Relaxed surfaces of SnHfP2O8 (C2/c)

Miller indices refer to the conventional cell with roughly a = 16.7 Å, b = 5.2 Å, c = 8.3 Å, beta = 114.7°. A slab's termination, or an adsorbate's site, needn't be the most stable one. Unless it was free, the lattice is the bulk crystal's, which may come from another functional.

A (20-1) slab (8 Hf, 64 O, 16 P and 8 Sn atoms), relaxed in r2SCAN with the first 42 atoms held:
96
Lattice="9.6526 0 0 -2.973 10.2932 0 0 0 29.7226" pbc="T T F"
O 4.965 1.179 12.611
O 3.479 6.326 12.611
O 3.872 3.847 12.7
O 1.529 4.85 12.663
O 2.385 8.993 12.7
O 0.043 9.997 12.663
P 8.556 1.141 12.849
P 7.07 6.288 12.849
Hf 5.76 3.058 13.021
Hf 4.273 8.204 13.021
P 2.963 4.974 13.193
P 1.477 10.121 13.193
O 7.648 2.268 13.342
O 6.161 7.415 13.342
O 0.338 1.265 13.379
O 6.554 4.936 13.431
O -1.149 6.411 13.379
O 5.068 10.082 13.431
O 3.007 5.012 14.716
O 1.52 10.158 14.716
Sn -0.884 4.827 14.861
Sn -2.37 9.974 14.861
O 5.379 2.909 15.007
O 3.893 8.056 15.007
O 2.419 0.953 16.291
O -0.017 1.162 16.343
O 0.932 6.1 16.291
O -1.504 6.309 16.343
O 1.429 3.26 16.38
O -0.057 8.407 16.38
P 5.436 2.9 16.529
P 3.95 8.047 16.529
Hf 2.606 4.935 16.702
Hf 1.119 10.081 16.702
P 1.262 1.822 16.874
P -0.225 6.969 16.874
O 5.269 1.462 17.023
O 3.782 6.609 17.023
O 6.715 3.56 17.06
O 4.279 3.769 17.112
O 5.229 8.707 17.06
O 2.793 8.916 17.112
O -0.711 9.902 7.419
O 1 4.028 7.543
Sn 3.032 4.666 8.169
O 0.13 0.049 8.748
P -1.425 9.622 8.659
O 6.511 2.087 8.891
P 0.245 4.183 8.859
O 6.158 4.592 8.882
O -0.803 5.316 8.91
O 5.301 7.252 8.927
O -1.729 8.088 8.904
O 4.157 9.545 9.104
O -0.397 2.864 9.302
O 4.192 3.11 9.279
Hf 7.105 6.362 9.335
Hf 8.21 1.023 9.363
P 5.707 3.254 9.505
O 2.938 7.326 9.706
P 4.253 8.11 9.672
O 1.433 4.664 9.818
O -0.717 10.025 9.992
O 6.052 3.276 11.012
Sn 1.3 6.507 11.114
O 4.795 8.319 11.105
O 8.512 1.05 11.314
Sn 2.43 1.268 11.295
O 7.08 6.25 11.302
O 1.341 1.79 18.417
O -0.181 6.914 18.409
Sn 7.442 0.024 18.516
O 0.613 9.908 18.635
Sn 6.409 4.864 18.735
O 2.226 5.002 18.691
O 7.192 3.298 19.829
O 5.297 8.855 19.946
P 1.109 9.975 20.1
O 2.639 10.046 20.113
P 2.548 5.1 20.198
Hf 1.508 1.888 20.374
Hf -0.29 6.929 20.356
O 3.868 5.833 20.466
O -2.028 7.983 20.482
O 3.306 0.865 20.721
O -0.142 2.928 20.675
O 2.545 3.638 20.71
O -1.237 5.215 20.697
O 0.451 0.12 20.82
O 0.691 8.664 20.816
O 1.417 5.93 20.853
P 6.552 8.992 20.919
P 8.154 3.666 21.014
Sn 3.898 7.924 21.505
O 5.926 8.582 22.243
O 7.685 3.419 22.373
